Relaxed structures from a DFT study of a single Cu adatom on two layers of pseudomorphic Ni on Co(0001)

They can include metastable forms and reference structures, such as a clean host or a free molecule. Learned potentials proposed many of the starting structures, and made any amorphous part.

A clean slab (Co48Ni32, net moment 111.3 μB), relaxed in r2SCAN+rVV10 with the first 32 atoms held:
80
Lattice="9.8556 0 0 4.9278 8.5352 0 0 0 23.5" pbc="T T F"
Co 0 0 2
Co 2.464 0 2
Co 4.928 0 2
Co 7.392 0 2
Co 1.232 2.134 2
Co 3.696 2.134 2
Co 6.16 2.134 2
Co 8.624 2.134 2
Co 2.464 4.268 2
Co 4.928 4.268 2
Co 7.392 4.268 2
Co 9.856 4.268 2
Co 3.696 6.401 2
Co 6.16 6.401 2
Co 8.624 6.401 2
Co 11.088 6.401 2
Co 2.464 1.423 4.003
Co 4.928 1.423 4.003
Co 7.392 1.423 4.003
Co 9.856 1.423 4.003
Co 3.696 3.556 4.003
Co 6.16 3.556 4.003
Co 8.624 3.556 4.003
Co 11.088 3.556 4.003
Co 4.928 5.69 4.003
Co 7.392 5.69 4.003
Co 9.856 5.69 4.003
Co 12.319 5.69 4.003
Co 6.16 7.824 4.003
Co 8.624 7.824 4.003
Co 11.088 7.824 4.003
Co 13.551 7.824 4.003
Co 0 0 6.012
Co 2.464 0 6.012
Co 4.928 0 6.012
Co 7.392 0 6.012
Co 1.232 2.134 6.012
Co 3.696 2.134 6.012
Co 6.16 2.134 6.012
Co 8.624 2.134 6.012
Co 2.464 4.268 6.012
Co 4.928 4.268 6.012
Co 7.392 4.268 6.012
Co 9.856 4.268 6.012
Co 3.696 6.401 6.012
Co 6.16 6.401 6.012
Co 8.624 6.401 6.012
Co 11.088 6.401 6.012
Ni 2.464 1.423 8.014
Ni 4.928 1.423 8.014
Ni 7.392 1.423 8.014
Ni 9.856 1.423 8.014
Ni 3.696 3.556 8.014
Ni 6.16 3.556 8.014
Ni 8.624 3.556 8.014
Ni 11.088 3.556 8.014
Ni 4.928 5.69 8.014
Ni 7.392 5.69 8.014
Ni 9.856 5.69 8.014
Ni 12.319 5.69 8.014
Ni 6.16 7.824 8.014
Ni 8.624 7.824 8.014
Ni 11.088 7.824 8.014
Ni 13.551 7.824 8.014
Ni 0 0 10.013
Ni 2.464 0 10.013
Ni 4.928 0 10.013
Ni 7.392 0 10.013
Ni 1.232 2.134 10.013
Ni 3.696 2.134 10.013
Ni 6.16 2.134 10.013
Ni 8.624 2.134 10.013
Ni 2.464 4.268 10.013
Ni 4.928 4.268 10.013
Ni 7.392 4.268 10.013
Ni 9.856 4.268 10.013
Ni 3.696 6.401 10.013
Ni 6.16 6.401 10.013
Ni 8.624 6.401 10.013
Ni 11.088 6.401 10.013

A clean slab (Co48Ni32, net moment 106.6 μB), relaxed in RPBE with the first 32 atoms held:
80
Lattice="10.0624 0 0 5.0312 8.7143 0 0 0 23.993" pbc="T T F"
Co 0 0 2.042
Co 2.516 0 2.042
Co 5.031 0 2.042
Co 7.547 0 2.042
Co 1.258 2.179 2.042
Co 3.773 2.179 2.042
Co 6.289 2.179 2.042
Co 8.805 2.179 2.042
Co 2.516 4.357 2.042
Co 5.031 4.357 2.042
Co 7.547 4.357 2.042
Co 10.062 4.357 2.042
Co 3.773 6.536 2.042
Co 6.289 6.536 2.042
Co 8.805 6.536 2.042
Co 11.32 6.536 2.042
Co 2.516 1.452 4.087
Co 5.031 1.452 4.087
Co 7.547 1.452 4.087
Co 10.062 1.452 4.087
Co 3.773 3.631 4.087
Co 6.289 3.631 4.087
Co 8.805 3.631 4.087
Co 11.32 3.631 4.087
Co 5.031 5.809 4.087
Co 7.547 5.809 4.087
Co 10.062 5.809 4.087
Co 12.578 5.809 4.087
Co 6.289 7.988 4.087
Co 8.805 7.988 4.087
Co 11.32 7.988 4.087
Co 13.836 7.988 4.087
Co 0 0 6.129
Co 2.516 0 6.129
Co 5.031 0 6.129
Co 7.547 0 6.129
Co 1.258 2.179 6.129
Co 3.773 2.179 6.129
Co 6.289 2.179 6.129
Co 8.805 2.179 6.129
Co 2.516 4.357 6.129
Co 5.031 4.357 6.129
Co 7.547 4.357 6.129
Co 10.062 4.357 6.129
Co 3.773 6.536 6.129
Co 6.289 6.536 6.129
Co 8.805 6.536 6.129
Co 11.32 6.536 6.129
Ni 2.516 1.452 8.158
Ni 5.031 1.452 8.158
Ni 7.547 1.452 8.158
Ni 10.062 1.452 8.158
Ni 3.773 3.631 8.158
Ni 6.289 3.631 8.158
Ni 8.805 3.631 8.158
Ni 11.32 3.631 8.158
Ni 5.031 5.809 8.158
Ni 7.547 5.809 8.158
Ni 10.062 5.809 8.158
Ni 12.578 5.809 8.158
Ni 6.289 7.988 8.158
Ni 8.805 7.988 8.158
Ni 11.32 7.988 8.158
Ni 13.836 7.988 8.158
Ni 0 0 10.198
Ni 2.516 0 10.198
Ni 5.031 0 10.198
Ni 7.547 0 10.198
Ni 1.258 2.179 10.198
Ni 3.773 2.179 10.198
Ni 6.289 2.179 10.198
Ni 8.805 2.179 10.198
Ni 2.516 4.357 10.198
Ni 5.031 4.357 10.198
Ni 7.547 4.357 10.198
Ni 10.062 4.357 10.198
Ni 3.773 6.536 10.198
Ni 6.289 6.536 10.198
Ni 8.805 6.536 10.198
Ni 11.32 6.536 10.198

A clean slab (Co48Ni32, net moment 106.7 μB), relaxed in RPBE with the first 32 atoms held:
80
Lattice="10.0624 0 0 5.0312 8.7143 0 0 0 23.993" pbc="T T F"
Co 0 0 2.042
Co 2.516 0 2.042
Co 5.031 0 2.042
Co 7.547 0 2.042
Co 1.258 2.179 2.042
Co 3.773 2.179 2.042
Co 6.289 2.179 2.042
Co 8.805 2.179 2.042
Co 2.516 4.357 2.042
Co 5.031 4.357 2.042
Co 7.547 4.357 2.042
Co 10.062 4.357 2.042
Co 3.773 6.536 2.042
Co 6.289 6.536 2.042
Co 8.805 6.536 2.042
Co 11.32 6.536 2.042
Co 2.516 1.452 4.087
Co 5.031 1.452 4.087
Co 7.547 1.452 4.087
Co 10.062 1.452 4.087
Co 3.773 3.631 4.087
Co 6.289 3.631 4.087
Co 8.805 3.631 4.087
Co 11.32 3.631 4.087
Co 5.031 5.809 4.087
Co 7.547 5.809 4.087
Co 10.062 5.809 4.087
Co 12.578 5.809 4.087
Co 6.289 7.988 4.087
Co 8.805 7.988 4.087
Co 11.32 7.988 4.087
Co 13.836 7.988 4.087
Co 0 0 6.129
Co 2.516 0 6.129
Co 5.031 0 6.129
Co 7.547 0 6.129
Co 1.258 2.179 6.129
Co 3.773 2.179 6.129
Co 6.289 2.179 6.129
Co 8.805 2.179 6.129
Co 2.516 4.357 6.129
Co 5.031 4.357 6.129
Co 7.547 4.357 6.129
Co 10.062 4.357 6.129
Co 3.773 6.536 6.129
Co 6.289 6.536 6.129
Co 8.805 6.536 6.129
Co 11.32 6.536 6.129
Ni 2.516 1.452 8.158
Ni 5.031 1.452 8.158
Ni 7.547 1.452 8.158
Ni 10.062 1.452 8.158
Ni 3.773 3.631 8.158
Ni 6.289 3.631 8.158
Ni 8.805 3.631 8.158
Ni 11.32 3.631 8.158
Ni 5.031 5.809 8.158
Ni 7.547 5.809 8.158
Ni 10.062 5.809 8.158
Ni 12.578 5.809 8.158
Ni 6.289 7.988 8.158
Ni 8.805 7.988 8.158
Ni 11.32 7.988 8.158
Ni 13.836 7.988 8.158
Ni 0 0 10.198
Ni 2.516 0 10.198
Ni 5.031 0 10.198
Ni 7.547 0 10.198
Ni 1.258 2.179 10.198
Ni 3.773 2.179 10.198
Ni 6.289 2.179 10.198
Ni 8.805 2.179 10.198
Ni 2.516 4.357 10.198
Ni 5.031 4.357 10.198
Ni 7.547 4.357 10.198
Ni 10.062 4.357 10.198
Ni 3.773 6.536 10.198
Ni 6.289 6.536 10.198
Ni 8.805 6.536 10.198
Ni 11.32 6.536 10.198
